Relaxed point defects in SnC2N4 (Pbcn)

Each is one defect in a periodic cell, named by the atoms that it adds and removes. Nearby atoms may have rearranged, and its site needn't be the most stable one. Unless it was free, the lattice is the bulk crystal's, which may come from another functional.

One N vacancy (C32N63Sn16, charge -3), loosely relaxed in r2SCAN+rVV10:
111
Lattice="9.4476 -7.197 0 -9.4476 -7.197 0 0 -7.197 -11.5762" pbc="T T T"
N -1.055 -15.089 -11.213
N 8.426 -14.741 -11.198
N 5.755 -11.367 -11.198
N -3.588 -11.269 -11.205
N 6.076 -15.387 -11.052
C 7.243 -15.11 -11.095
C -2.456 -18.788 -11.028
C -2.259 -15.393 -11.035
C -2.439 -11.719 -10.997
N -1.287 -18.94 -10.887
N -3.422 -15.604 -10.893
N -1.317 -12.099 -10.857
Sn 4.798 -16.788 -10.213
Sn -4.775 -17.023 -10.121
Sn 0.009 -13.536 -10.12
Sn 0.186 -20.337 -9.889
C 1.899 -18.058 -9.591
N 3.078 -17.967 -9.582
N 3.626 -15.174 -9.522
N 1.251 -12.002 -9.464
N -5.962 -15.505 -9.427
C 2.458 -15.12 -9.27
C 2.391 -11.726 -9.243
C 2.301 -8.354 -9.131
N 1.238 -14.991 -9.03
N 3.557 -11.351 -9.003
N 1.099 -8.255 -8.919
N 5.834 -10.181 -8.356
N -3.665 -9.964 -8.446
N -0.984 -13.845 -8.307
C -2.427 -17.031 -8.163
C -2.468 -9.875 -8.166
N -1.317 -6.902 -8.199
N -1.273 -16.773 -8.009
C -2.203 -13.734 -7.988
C 6.993 -13.656 -8.044
N 5.856 -13.241 -8.017
N -1.309 -9.92 -7.8
N -3.32 -13.742 -7.589
Sn -4.885 -12.151 -7.369
Sn 4.749 -11.708 -7.265
Sn 0.084 -15.364 -7.237
Sn -0.097 -8.355 -7.221
N 1.101 -16.919 -6.397
N 3.473 -13.13 -6.41
C 2.329 -13.44 -6.294
N 1.248 -9.738 -6.299
C -7.167 -9.938 -6.234
C 2.424 -9.924 -6.243
N 1.003 -6.748 -6.186
C 2.257 -6.573 -6.156
N 1.154 -13.829 -6.123
N -5.994 -10.278 -6.089
N 3.651 -10.183 -6.141
N 3.434 -6.402 -6.078
N -3.654 -11.49 -5.513
N 5.889 -11.384 -5.484
N -1.086 -15 -5.445
C -2.464 -11.788 -5.291
N -1.165 -7.989 -5.344
C -2.267 -15.336 -5.225
C 7.045 -11.789 -5.244
C -2.375 -8.255 -5.201
N -1.293 -12.003 -5.124
N -3.553 -8.451 -5.107
N 6.027 -8.383 -5.033
N -1.271 -4.903 -5.036
Sn -0.005 -13.444 -4.38
Sn -4.769 -10.007 -4.434
Sn 4.78 -9.893 -4.368
Sn -0.021 -6.427 -4.375
N 1.341 -11.975 -3.697
N -6.042 -8.508 -3.596
N 3.478 -8.465 -3.561
N 1.284 -4.947 -3.638
C 2.493 -11.741 -3.49
C 2.427 -4.658 -3.455
C -7.172 -8.155 -3.443
C 2.319 -8.22 -3.431
N 3.682 -11.414 -3.266
N 1.114 -14.925 -3.235
N -5.85 -11.469 -3.235
N 1.125 -7.891 -3.249
N -1.077 -13.642 -2.554
N -3.631 -10.201 -2.594
N 5.943 -10.211 -2.615
N -1.071 -6.657 -2.531
C -2.446 -9.873 -2.371
C -2.274 -13.346 -2.342
C 7.077 -9.745 -2.345
C -2.237 -6.256 -2.313
N -1.29 -9.638 -2.172
N 6.012 -5.952 -2.153
N 8.183 -9.371 -2.118
N -3.371 -5.934 -2.142
Sn 0.058 -15.076 -1.371
Sn -4.737 -11.675 -1.434
Sn 4.799 -11.613 -1.442
Sn 0.025 -8.181 -1.447
N 1.367 -9.628 -0.787
C 2.559 -9.715 -0.695
N 3.441 -5.98 -0.726
N -5.836 -5.886 -0.66
N 1.251 -2.272 -0.708
N 3.784 -9.892 -0.554
C 2.295 -6.262 -0.558
C -7.019 -6.113 -0.598
C 2.394 -2.579 -0.562
N 1.236 -13.586 -0.431
N 1.117 -6.632 -0.353
N 3.566 -2.968 -0.363

One N vacancy (C32N63Sn16, charge +1), loosely relaxed in r2SCAN+rVV10:
111
Lattice="9.4476 -7.197 0 -9.4476 -7.197 0 0 -7.197 -11.5762" pbc="T T T"
N -3.57 -11.287 -11.261
N -3.486 -18.582 -11.235
N -1.113 -14.965 -11.239
N 8.383 -14.87 -11.196
C -2.293 -18.865 -10.978
C -2.294 -15.324 -11.02
C 7.191 -15.167 -11.014
C -2.397 -11.673 -11.023
N 6.016 -15.361 -10.866
N -3.442 -15.589 -10.835
N -1.262 -11.977 -10.837
N -1.13 -19.041 -10.734
Sn 4.814 -16.891 -10.283
Sn -4.684 -17.11 -10.126
Sn 0.012 -13.485 -10.125
Sn -9.344 -13.394 -10.071
N 3.392 -15.731 -9.366
N 1.291 -12.019 -9.38
N 3.43 -8.469 -9.395
C -7.525 -12.122 -9.272
C 2.248 -15.417 -9.223
C 2.452 -11.775 -9.241
C 2.286 -8.191 -9.232
N 3.645 -11.443 -9.054
N 1.084 -15.021 -9.018
N 1.102 -7.815 -9.032
N -6.471 -11.788 -8.886
N -3.819 -10.275 -8.43
N -1.157 -13.785 -8.348
N 5.83 -10.183 -8.315
N -1.024 -6.506 -8.29
C -2.355 -13.449 -8.207
C -2.65 -9.851 -8.162
C -2.431 -17.038 -8.111
C 7.223 -13.375 -8.11
N -3.522 -13.195 -8.123
N 6.064 -13.147 -7.959
N -1.537 -9.489 -7.956
N -1.274 -16.79 -7.949
Sn -0.024 -15.289 -7.217
Sn -4.787 -11.808 -7.213
Sn 4.716 -11.706 -7.231
Sn -0.031 -8.138 -7.25
N 1.215 -9.669 -6.584
N 1.254 -16.782 -6.502
N 3.46 -13.223 -6.535
C 2.304 -13.462 -6.357
N -5.917 -13.355 -6.426
C -7.057 -9.904 -6.352
C 2.372 -9.892 -6.37
C 2.356 -6.363 -6.296
N -5.883 -10.303 -6.152
N 1.114 -13.791 -6.141
N 3.558 -10.216 -6.132
N 1.152 -6.651 -6.139
N -3.598 -11.427 -5.506
N -1.115 -7.816 -5.452
N -1.113 -14.987 -5.416
N 5.832 -11.389 -5.444
C -2.411 -11.764 -5.282
C -2.302 -8.177 -5.259
C -2.307 -15.326 -5.239
C 7.018 -11.748 -5.246
N -1.26 -12.001 -5.086
N -3.453 -8.456 -5.117
N 5.982 -8.385 -5.114
N -1.279 -4.825 -5.094
Sn -4.719 -9.946 -4.37
Sn 4.721 -9.871 -4.36
Sn 0.011 -6.301 -4.36
Sn 0.021 -13.473 -4.338
N -6.002 -8.46 -3.672
N 1.294 -11.977 -3.633
N 3.461 -8.391 -3.607
N 1.303 -4.822 -3.643
C 2.445 -11.726 -3.451
C -7.136 -8.162 -3.461
C 2.457 -4.584 -3.451
C 2.305 -8.148 -3.441
N 1.147 -14.963 -3.218
N -5.804 -11.443 -3.234
N 3.63 -11.377 -3.241
N 1.115 -7.811 -3.241
N -3.578 -10.226 -2.584
N 5.866 -10.152 -2.567
N -1.087 -6.573 -2.554
N -1.058 -13.729 -2.519
C -2.403 -9.85 -2.361
C -2.272 -6.226 -2.351
C -2.258 -13.431 -2.324
C 7.035 -9.776 -2.312
N -1.259 -9.571 -2.169
N -3.426 -5.974 -2.183
N 6.025 -6.029 -2.158
N -1.278 -2.298 -2.074
Sn 4.766 -11.672 -1.481
Sn -4.669 -11.72 -1.441
Sn 0.013 -8.082 -1.445
Sn -9.385 -8.029 -1.415
N 1.282 -9.576 -0.68
N -5.917 -5.96 -0.678
N 3.485 -5.977 -0.663
N 1.35 -2.306 -0.679
C 2.435 -9.824 -0.529
C -7.076 -6.187 -0.511
C 2.329 -6.238 -0.522
C 2.494 -2.616 -0.543
N -5.777 -10.202 -0.351
N 3.631 -10.17 -0.348
N 1.139 -6.589 -0.333
N -8.272 -6.498 -0.299

One N vacancy (C32N63Sn16, charge -1), loosely relaxed in r2SCAN+rVV10:
111
Lattice="9.4476 -7.197 0 -9.4476 -7.197 0 0 -7.197 -11.5762" pbc="T T T"
N -3.553 -18.552 -11.234
N -1.1 -15.053 -11.205
N 8.334 -14.827 -11.215
N -3.694 -11.508 -11.211
C -2.352 -18.821 -11.01
C -2.302 -15.35 -11.027
C 7.174 -15.288 -11.038
C -2.499 -11.835 -10.997
N 6.058 -15.687 -10.948
N -3.47 -15.558 -10.888
N -1.182 -18.985 -10.8
N -1.344 -12.078 -10.83
Sn 4.693 -17.114 -10.172
Sn 0.068 -20.522 -10.123
Sn -4.735 -17.04 -10.136
Sn 0.006 -13.518 -10.117
N 1.711 -19.06 -9.666
C -6.675 -11.355 -9.607
N 3.533 -15.553 -9.453
N 1.282 -11.994 -9.478
N -6.011 -15.551 -9.422
C 2.373 -15.335 -9.258
C 2.427 -11.727 -9.28
C 2.303 -8.032 -9.245
N 3.604 -11.365 -9.053
N 1.187 -15.022 -9.033
N 1.139 -7.625 -9.022
N -3.636 -10.209 -8.466
N -0.974 -13.779 -8.284
N 5.796 -10.123 -8.339
C -2.495 -9.762 -8.287
N -1.038 -6.373 -8.319
C 7.199 -13.28 -8.164
C -2.461 -16.973 -8.148
N -1.346 -9.437 -8.097
N -1.308 -16.717 -8.007
C -2.199 -13.67 -7.991
N 6.03 -13.087 -8.028
N -3.326 -13.694 -7.62
Sn -4.898 -12.161 -7.285
Sn 4.708 -11.654 -7.254
Sn -0.062 -8.053 -7.278
Sn 0.062 -15.328 -7.203
N 1.26 -9.553 -6.622
N 1.112 -16.905 -6.453
N 3.495 -13.179 -6.531
C 2.401 -9.809 -6.39
C 2.349 -13.448 -6.326
C -7.163 -9.91 -6.235
N 1.178 -13.815 -6.095
N -5.994 -10.247 -6.055
N 3.579 -10.166 -6.141
N 1.04 -6.621 -6.096
C 2.302 -6.53 -6.048
N 3.487 -6.443 -5.971
N -3.678 -11.498 -5.484
N 5.827 -11.366 -5.471
N -1.212 -7.801 -5.471
N -1.103 -14.987 -5.427
C -2.485 -11.791 -5.277
C -2.39 -8.181 -5.269
C -2.284 -15.332 -5.205
C 6.997 -11.737 -5.222
N -1.31 -12.001 -5.123
N -3.534 -8.468 -5.1
N 6.014 -8.388 -5.011
N -1.315 -4.817 -4.997
Sn -0.018 -13.445 -4.361
Sn -4.789 -10 -4.399
Sn 4.719 -9.866 -4.361
Sn -0.05 -6.339 -4.323
N 1.265 -11.944 -3.651
N -6.039 -8.491 -3.565
C 2.428 -11.727 -3.485
N 3.434 -8.463 -3.514
N 1.235 -4.886 -3.544
C 2.273 -8.211 -3.402
C -7.169 -8.149 -3.41
C 2.39 -4.626 -3.393
N 3.627 -11.421 -3.291
N 1.112 -14.92 -3.204
N -5.872 -11.468 -3.203
N 1.078 -7.878 -3.236
N -3.63 -10.236 -2.591
N 5.881 -10.232 -2.588
N -1.126 -13.717 -2.544
N -1.138 -6.652 -2.524
C -2.452 -9.883 -2.363
C -2.321 -13.421 -2.328
C 7.037 -9.825 -2.329
C -2.325 -6.301 -2.346
N -1.304 -9.629 -2.154
N -3.479 -6.032 -2.216
N 5.966 -6.028 -2.124
N -1.281 -2.315 -2.11
Sn 4.745 -11.705 -1.496
Sn -0.001 -15.205 -1.422
Sn -0.01 -8.157 -1.433
Sn 4.71 -4.505 -1.439
N -5.987 -5.979 -0.774
N 1.289 -9.631 -0.723
N 1.3 -2.273 -0.678
C 2.467 -9.821 -0.632
C -7.146 -6.174 -0.586
N 3.443 -5.965 -0.631
N 3.677 -10.098 -0.484
C 2.292 -6.259 -0.52
C 2.442 -2.587 -0.541
N 1.106 -13.657 -0.36
N 1.106 -6.629 -0.348
N 3.618 -2.978 -0.346

One N vacancy (C32N63Sn16, charge -2, atomic moments summing to 0.8 μB), loosely relaxed in r2SCAN+rVV10:
111
Lattice="9.4476 -7.197 0 -9.4476 -7.197 0 0 -7.197 -11.5762" pbc="T T T"
N -1.067 -15.1 -11.203
N 8.383 -14.762 -11.217
N -3.626 -11.373 -11.212
N 5.795 -11.379 -11.203
C 7.21 -15.171 -11.08
C -2.423 -18.784 -11.018
N 6.063 -15.499 -11.011
C -2.273 -15.393 -11.035
C -2.46 -11.781 -10.996
N -1.247 -18.9 -10.854
N -3.441 -15.597 -10.908
N -1.326 -12.114 -10.841
Sn 4.769 -16.931 -10.204
Sn -4.759 -17.032 -10.128
Sn 0.012 -13.556 -10.109
Sn 0.1 -20.413 -10.032
C 1.889 -18.556 -9.718
N -6.432 -11.032 -9.626
N 3.586 -15.379 -9.484
N 1.269 -12.023 -9.469
N -5.952 -15.501 -9.418
C 2.417 -15.259 -9.261
C 2.404 -11.727 -9.255
C 2.327 -8.132 -9.176
N 1.21 -15.047 -9.029
N 3.565 -11.333 -9.014
N 1.146 -7.823 -8.959
N -3.641 -10.075 -8.465
N 5.826 -10.153 -8.357
N -0.965 -13.822 -8.283
C -2.454 -9.802 -8.25
N -1.192 -6.625 -8.257
C -2.434 -17.007 -8.157
C 7.075 -13.472 -8.103
N -1.281 -16.757 -7.997
C -2.189 -13.725 -7.973
N 5.911 -13.178 -8.035
N -1.279 -9.672 -7.98
N -3.308 -13.751 -7.58
Sn -4.861 -12.164 -7.316
Sn 4.732 -11.671 -7.259
Sn -0.071 -8.167 -7.26
Sn 0.083 -15.357 -7.212
N 3.488 -13.141 -6.455
N 1.277 -9.615 -6.488
N 1.114 -16.928 -6.42
C 2.345 -13.444 -6.303
C 2.436 -9.84 -6.329
C -7.154 -9.927 -6.228
N 1.175 -13.832 -6.104
N -5.979 -10.254 -6.066
N 3.636 -10.158 -6.14
N 1.026 -6.649 -6.134
C 2.288 -6.533 -6.087
N 3.47 -6.42 -6.009
N -3.642 -11.493 -5.479
N 5.873 -11.361 -5.483
N -1.079 -14.995 -5.425
N -1.173 -7.892 -5.411
C -2.447 -11.783 -5.277
C -2.261 -15.33 -5.204
C 7.029 -11.759 -5.223
C -2.367 -8.217 -5.234
N -1.27 -11.993 -5.135
N -3.53 -8.455 -5.096
N 6.035 -8.377 -5.007
N -1.29 -4.861 -4.984
Sn 0.006 -13.433 -4.368
Sn -4.764 -9.995 -4.415
Sn 4.761 -9.877 -4.365
Sn -0.028 -6.389 -4.338
N 1.324 -11.947 -3.683
N -6.022 -8.49 -3.572
N 1.264 -4.924 -3.563
C 2.482 -11.727 -3.493
N 3.468 -8.466 -3.528
C 2.307 -8.221 -3.41
C -7.151 -8.139 -3.418
C 2.413 -4.642 -3.413
N 3.677 -11.416 -3.281
N 1.134 -14.906 -3.211
N -5.856 -11.464 -3.218
N 1.111 -7.895 -3.237
N -1.086 -13.665 -2.55
N -3.629 -10.216 -2.578
N 5.933 -10.224 -2.605
N -1.095 -6.679 -2.517
C -2.442 -9.89 -2.359
C -2.283 -13.37 -2.334
C 7.075 -9.78 -2.342
C -2.268 -6.293 -2.32
N -1.285 -9.66 -2.161
N -3.41 -5.985 -2.173
N 8.192 -9.429 -2.122
N 6.004 -5.977 -2.136
Sn 4.785 -11.656 -1.475
Sn 0.037 -15.123 -1.393
Sn 0.022 -8.196 -1.434
Sn 4.712 -4.496 -1.426
N 1.349 -9.657 -0.752
C 2.538 -9.77 -0.663
N 3.443 -5.979 -0.686
N -5.902 -5.922 -0.72
N 1.261 -2.27 -0.681
C -7.072 -6.138 -0.576
N 3.76 -9.977 -0.524
C 2.297 -6.274 -0.537
C 2.405 -2.58 -0.545
N 1.186 -13.626 -0.365
N 3.578 -2.973 -0.352
N 1.12 -6.653 -0.34

One C vacancy (C31N64Sn16, charge -4), loosely relaxed in r2SCAN+rVV10:
111
Lattice="9.4476 -7.197 0 -9.4476 -7.197 0 0 -7.197 -11.5762" pbc="T T T"
N -3.535 -11.501 -11.335
N -1.288 -19.067 -11.192
C -2.453 -18.841 -11.189
N -1.095 -14.996 -11.216
N 8.429 -14.905 -11.215
C -2.342 -11.767 -11.181
N 5.752 -11.388 -11.246
C -2.282 -15.346 -11.048
C 7.262 -15.328 -11.009
N -1.154 -11.919 -11.013
N -3.438 -15.615 -10.931
N 6.134 -15.668 -10.845
Sn -4.722 -17.065 -10.134
Sn -0.011 -13.396 -10.149
Sn -9.365 -13.358 -10.001
Sn -4.7 -9.852 -9.924
N 1.976 -18.305 -9.616
N 3.55 -15.012 -9.473
N 1.316 -11.892 -9.534
N -5.855 -15.523 -9.37
C 2.458 -11.687 -9.271
C 2.393 -14.917 -9.224
N 1.388 -17.539 -9.059
C 2.405 -8.273 -9.114
N 1.147 -14.768 -9.001
N 3.64 -11.369 -9.011
N 1.209 -8.085 -8.908
N -1.094 -13.678 -8.355
N 5.921 -10.249 -8.39
N -3.239 -10.425 -8.257
N -1.333 -7.065 -8.25
C -2.385 -16.999 -8.147
C -2.051 -10.216 -8.064
C 7.005 -13.776 -8.025
C -2.313 -13.619 -8.045
N -1.266 -16.642 -7.948
N 5.886 -13.334 -7.913
N -0.848 -10.085 -7.876
N -3.436 -13.677 -7.654
Sn -4.88 -12.027 -7.397
Sn 0.037 -15.135 -7.25
Sn 4.793 -11.732 -7.275
Sn 0.001 -8.363 -7.207
N 3.441 -13.074 -6.408
N 1.109 -16.614 -6.289
C 2.273 -13.279 -6.285
N 3.771 -10.145 -6.188
C 2.549 -9.861 -6.233
C -7.167 -9.701 -6.2
N 1.383 -9.632 -6.197
N 1.013 -6.713 -6.18
N 1.07 -13.573 -6.127
N -6.003 -10.095 -6.112
C 2.272 -6.533 -6.134
N -6.005 -13.544 -6.049
N -1.141 -14.823 -5.469
N 5.927 -11.404 -5.49
N -3.759 -11.488 -5.45
N -1.126 -8.022 -5.369
C 7.079 -11.819 -5.26
C -2.283 -15.251 -5.216
C -2.562 -11.729 -5.214
C -2.338 -8.267 -5.213
N -3.518 -8.427 -5.088
N -1.237 -4.945 -5.074
N -1.385 -11.88 -5.009
N 6.044 -8.392 -4.991
Sn -4.811 -9.923 -4.412
Sn 4.801 -9.933 -4.363
Sn -0.002 -6.469 -4.365
Sn -0.051 -13.333 -4.339
N 1.286 -11.898 -3.6
N 3.48 -8.528 -3.57
N -6.047 -8.411 -3.581
N 1.248 -4.952 -3.616
C 2.47 -11.745 -3.499
C -7.191 -8.087 -3.47
N 3.69 -11.519 -3.36
C 2.327 -8.267 -3.42
C 2.379 -4.616 -3.449
N 1.079 -14.893 -3.291
N -5.914 -11.385 -3.233
N 1.142 -7.918 -3.223
N 5.906 -10.257 -2.593
N -3.679 -10.172 -2.589
N -1.12 -13.669 -2.532
N -1.073 -6.684 -2.543
C -2.494 -9.835 -2.365
C 7.054 -9.809 -2.375
C -2.263 -6.316 -2.398
C -2.316 -13.358 -2.344
N -3.412 -6.015 -2.313
N -1.345 -9.586 -2.169
N 8.176 -9.444 -2.22
N 5.968 -5.939 -2.204
Sn -4.693 -4.54 -1.479
Sn 4.675 -4.468 -1.456
Sn 0.021 -15.176 -1.442
Sn 0.028 -8.191 -1.411
N 3.441 -5.998 -0.779
N 1.238 -2.381 -0.833
C 2.407 -9.912 -0.719
N 1.215 -9.672 -0.66
N -5.833 -6.1 -0.749
N 3.601 -10.182 -0.64
C -7.015 -6.307 -0.635
C 2.294 -6.268 -0.59
C 2.379 -2.63 -0.592
N -8.205 -6.57 -0.435
N 1.12 -6.622 -0.368
N 3.551 -2.981 -0.339

One C vacancy (C31N64Sn16, charge -3, atomic moments summing to 0.8 μB), loosely relaxed in r2SCAN+rVV10:
111
Lattice="9.4476 -7.197 0 -9.4476 -7.197 0 0 -7.197 -11.5762" pbc="T T T"
N -3.503 -11.453 -11.293
C -2.434 -18.832 -11.152
N -3.676 -18.576 -11.233
N -1.043 -15.044 -11.201
N 8.396 -14.915 -11.247
C -2.313 -11.774 -11.15
N -1.268 -19.054 -11.128
C 7.222 -15.314 -11.071
C -2.238 -15.37 -11.019
N -1.138 -11.992 -11.025
N -3.396 -15.613 -10.882
N 6.076 -15.627 -10.942
Sn 0.045 -13.448 -10.156
Sn -4.717 -17.059 -10.125
Sn -9.377 -13.407 -9.992
Sn -4.632 -9.854 -10.028
N 1.968 -18.384 -9.635
N 1.308 -11.919 -9.507
N -5.891 -15.544 -9.385
N 3.569 -15.357 -9.426
C 2.453 -11.703 -9.259
C 2.421 -15.127 -9.2
N 1.382 -17.609 -9.087
C 2.369 -8.336 -9.124
N 1.221 -14.822 -8.97
N 3.634 -11.382 -9.008
N 1.165 -8.187 -8.924
N -1.053 -13.707 -8.377
N 5.902 -10.231 -8.361
N -3.441 -9.959 -8.22
N -1.346 -7.076 -8.249
C -2.391 -17.003 -8.142
C -2.264 -13.506 -8.09
C -2.221 -9.979 -8.066
N -1.262 -16.662 -7.971
C 6.995 -13.776 -8.031
N 5.88 -13.319 -7.934
N -1.025 -10.073 -7.843
N -3.397 -13.422 -7.744
Sn -4.909 -11.852 -7.435
Sn 4.791 -11.734 -7.256
Sn 0.025 -15.171 -7.232
Sn -0.018 -8.385 -7.205
N 3.433 -13.101 -6.418
N 1.089 -16.652 -6.279
N -6.021 -13.403 -6.262
C 2.267 -13.31 -6.29
C 2.263 -6.462 -6.252
N 3.727 -10.171 -6.158
C 2.503 -9.906 -6.229
C -7.192 -9.746 -6.182
N 1.33 -9.702 -6.23
N 1.029 -6.74 -6.191
N 1.063 -13.607 -6.128
N -6.028 -10.144 -6.075
N -1.164 -14.835 -5.475
N -3.739 -11.428 -5.513
N 5.911 -11.419 -5.461
N -1.125 -8.017 -5.364
C -2.552 -11.713 -5.254
C -2.312 -15.26 -5.236
C 7.071 -11.826 -5.247
C -2.341 -8.254 -5.205
N -3.52 -8.409 -5.08
N -1.24 -4.948 -5.082
N -1.388 -11.897 -5.016
N 6.01 -8.399 -5.032
Sn -4.795 -9.921 -4.408
Sn 0.003 -6.46 -4.37
Sn -0.056 -13.345 -4.344
Sn 4.788 -9.931 -4.348
N 1.275 -11.908 -3.602
N 3.489 -8.483 -3.575
N -6.04 -8.411 -3.585
N 1.279 -4.957 -3.649
C 2.448 -11.727 -3.458
C -7.187 -8.096 -3.479
C 2.408 -4.625 -3.46
C 2.33 -8.243 -3.426
N 1.079 -14.912 -3.305
N 3.658 -11.461 -3.283
N -5.886 -11.396 -3.229
N 1.139 -7.915 -3.235
N -3.649 -10.176 -2.595
N 5.89 -10.241 -2.572
N -1.11 -13.685 -2.536
N -1.06 -6.67 -2.538
C -2.464 -9.845 -2.369
C 7.05 -9.815 -2.37
C -2.244 -6.295 -2.368
C -2.304 -13.368 -2.342
N -3.391 -5.993 -2.255
N -1.311 -9.607 -2.17
N 8.181 -9.471 -2.228
N 5.981 -5.943 -2.198
Sn 0.03 -15.192 -1.453
Sn -4.747 -11.661 -1.452
Sn 0.038 -8.19 -1.423
Sn -4.686 -4.532 -1.445
N 1.248 -2.387 -0.822
N 1.294 -9.663 -0.708
N -5.837 -6.064 -0.705
N 3.478 -5.999 -0.746
C 2.479 -9.877 -0.638
C -7.017 -6.302 -0.62
C 2.333 -6.284 -0.575
C 2.392 -2.63 -0.59
N 3.675 -10.158 -0.471
N 1.16 -6.653 -0.36
N -8.205 -6.593 -0.44
N 3.569 -2.974 -0.341

One Sn vacancy (C32N64Sn15, charge -4), loosely relaxed in r2SCAN+rVV10:
111
Lattice="9.4476 -7.197 0 -9.4476 -7.197 0 0 -7.197 -11.5762" pbc="T T T"
N -1.259 -18.709 -11.288
N -1.061 -15.058 -11.273
N -3.52 -11.39 -11.276
C -2.432 -18.669 -11.21
N 5.708 -11.42 -11.184
N -1.24 -8.025 -11.247
C -2.244 -15.426 -11.066
C 7.017 -15.416 -11.101
C -2.352 -11.769 -11.08
N -3.389 -15.684 -10.891
N 5.811 -15.51 -10.891
N -1.202 -12.065 -10.927
Sn 0 -13.565 -10.137
Sn -4.678 -9.889 -10.141
Sn 4.679 -9.901 -10.124
N 3.386 -15.668 -9.376
N -5.801 -15.517 -9.367
N 1.206 -12.069 -9.337
C 2.241 -15.419 -9.199
C 2.356 -11.776 -9.182
C 2.442 -8.219 -9.163
C -7.011 -11.474 -9.057
N -5.705 -11.401 -9.077
N 1.264 -18.733 -8.982
N 1.054 -15.06 -8.993
N 3.525 -11.4 -8.986
N 1.252 -8.015 -9.025
N -1.164 -13.868 -8.37
N 5.837 -10.27 -8.331
N -3.492 -10.181 -8.341
N -1.271 -6.663 -8.219
C -2.442 -17.115 -8.084
C 7.003 -13.593 -8.061
C -2.317 -13.471 -8.093
C -2.298 -9.891 -8.111
N 5.797 -13.363 -8.005
N -1.141 -9.697 -7.888
N -1.303 -16.846 -7.847
N -3.436 -13.178 -7.816
Sn 0.03 -8.012 -7.407
Sn 4.73 -11.81 -7.265
Sn -4.719 -11.611 -7.267
Sn -0.054 -15.334 -7.203
N 3.358 -13.206 -6.459
N -5.989 -13.059 -6.427
N 1.335 -9.463 -6.396
C 2.303 -6.151 -6.354
N 1.255 -16.699 -6.332
C 2.199 -13.44 -6.324
C 2.456 -9.846 -6.294
C -7.026 -9.748 -6.274
N 1.122 -6.53 -6.198
N 0.998 -13.753 -6.146
N 3.625 -10.292 -6.12
N -5.823 -10.064 -6.147
N -1.187 -14.982 -5.43
N 5.852 -11.502 -5.447
N -3.623 -11.295 -5.439
N -1.041 -7.846 -5.431
C -2.355 -15.376 -5.227
C 7.044 -11.806 -5.229
C -2.461 -11.696 -5.212
C -2.237 -8.121 -5.222
N 5.951 -8.49 -5.082
N -1.326 -12.012 -5.027
N -3.409 -8.315 -5.049
N -1.245 -4.814 -5.029
Sn 0.048 -6.317 -4.394
Sn -0.05 -13.516 -4.303
Sn 4.73 -10.022 -4.344
Sn -4.724 -9.771 -4.341
N 1.25 -12.019 -3.656
N 1.33 -4.821 -3.661
N 3.492 -8.491 -3.61
N -6.037 -8.314 -3.632
C 2.408 -11.809 -3.455
C 2.351 -8.181 -3.465
C -7.211 -8.121 -3.468
C 2.464 -4.503 -3.477
N 1.039 -15.045 -3.267
N 1.183 -7.787 -3.263
N 3.598 -11.501 -3.235
N -5.821 -11.299 -3.248
N 5.823 -10.286 -2.566
N -0.998 -6.561 -2.551
N -1.12 -13.733 -2.489
N -3.619 -10.073 -2.537
C -2.415 -9.757 -2.412
C 6.993 -9.845 -2.394
N -1.249 -9.509 -2.358
C -2.197 -6.244 -2.365
C -2.301 -13.356 -2.333
N -3.458 -13.069 -2.258
N 8.116 -9.466 -2.293
N -3.353 -6.005 -2.22
Sn 0.047 -8.134 -1.477
Sn -4.727 -11.618 -1.42
Sn -4.721 -4.607 -1.415
Sn -0.023 -0.821 -1.291
N 3.439 -5.982 -0.869
N 1.304 -9.641 -0.843
N 1.148 -2.503 -0.804
N -5.796 -6.149 -0.664
C 2.445 -9.906 -0.607
C -7.002 -6.387 -0.624
C 2.319 -6.271 -0.595
C 2.305 -2.698 -0.576
N -8.175 -6.659 -0.481
N 3.615 -10.253 -0.362
N 1.164 -6.665 -0.32
N 3.497 -2.989 -0.343
